Relaxed structures: La2NiGaSi2

Films of La2NiGaSi2 with (010) faces were cut to different thicknesses. Each has the bulk's composition, and bare surfaces. Indices refer to the conventional cell of the ordered crystal (Imm2). On the tetragonal axes of the simpler crystal in which Ni and Ga aren't told apart, (010) is of the type {100}. The in-plane lattice was held at the bulk's, and all atoms relaxed.

The (010) surface of La2NiGaSi2 (Imm2), 4.2 Å film, relaxed in PBEsol:
12
Lattice="14.3598 0 0 0 4.1489 0 0 0 15.0957" pbc="T T F"
La 7.41 2.074 5.992
Si 9.731 0 6.077
La 3.004 0 6.826
Ga 12.034 0 6.867
Ni 1.011 2.074 7.38
Si 13.146 2.074 7.426
Si 5.966 0 7.669
Ni 8.191 0 7.715
Ga 4.855 2.074 8.228
La 10.184 2.074 8.27
Si 2.552 2.074 9.019
La 0.23 0 9.104

The (010) surface of La2NiGaSi2 (Imm2), 6.3 Å film, relaxed in PBEsol:
18
Lattice="14.3598 0 0 0 4.1489 0 0 0 17.1914" pbc="T T F"
Ga 11.908 0 6.449
Si 13.213 2.074 6.463
La 3.237 0 6.588
Si 9.45 0 6.645
La 7.282 2.074 6.593
Ni 1.096 2.074 6.763
La 0.033 0 8.596
Si 6.039 0 8.596
Ni 8.29 0 8.596
Si 2.382 2.074 8.596
Ga 4.768 2.074 8.596
La 10.768 2.074 8.596
Ni 1.096 2.074 10.428
Si 9.45 0 10.546
La 3.237 0 10.603
La 7.282 2.074 10.598
Ga 11.908 0 10.743
Si 13.213 2.074 10.728

The (010) surface of La2NiGaSi2 (Imm2), 8.4 Å film, relaxed in PBEsol:
24
Lattice="14.3598 0 0 0 4.1489 0 0 0 19.2871" pbc="T T F"
Ga 11.967 0 6.341
Si 9.543 0 6.545
Si 13.265 2.074 6.464
La 7.364 2.074 6.555
La 2.99 0 6.698
Ni 1.094 2.074 6.932
Ga 4.7 2.074 8.293
Ni 8.315 0 8.448
Si 6.024 0 8.507
La 10.799 2.074 8.493
La 14.319 0 8.711
Si 2.294 2.074 8.866
Si 9.474 0 10.421
La 7.139 2.074 10.576
La 3.619 0 10.794
Ni 1.135 2.074 10.839
Si 13.204 2.074 10.781
Ga 11.88 0 10.994
Ni 8.274 0 12.356
La 10.17 2.074 12.589
La 0.184 0 12.733
Si 2.363 2.074 12.742
Si 6.086 0 12.823
Ga 4.787 2.074 12.946
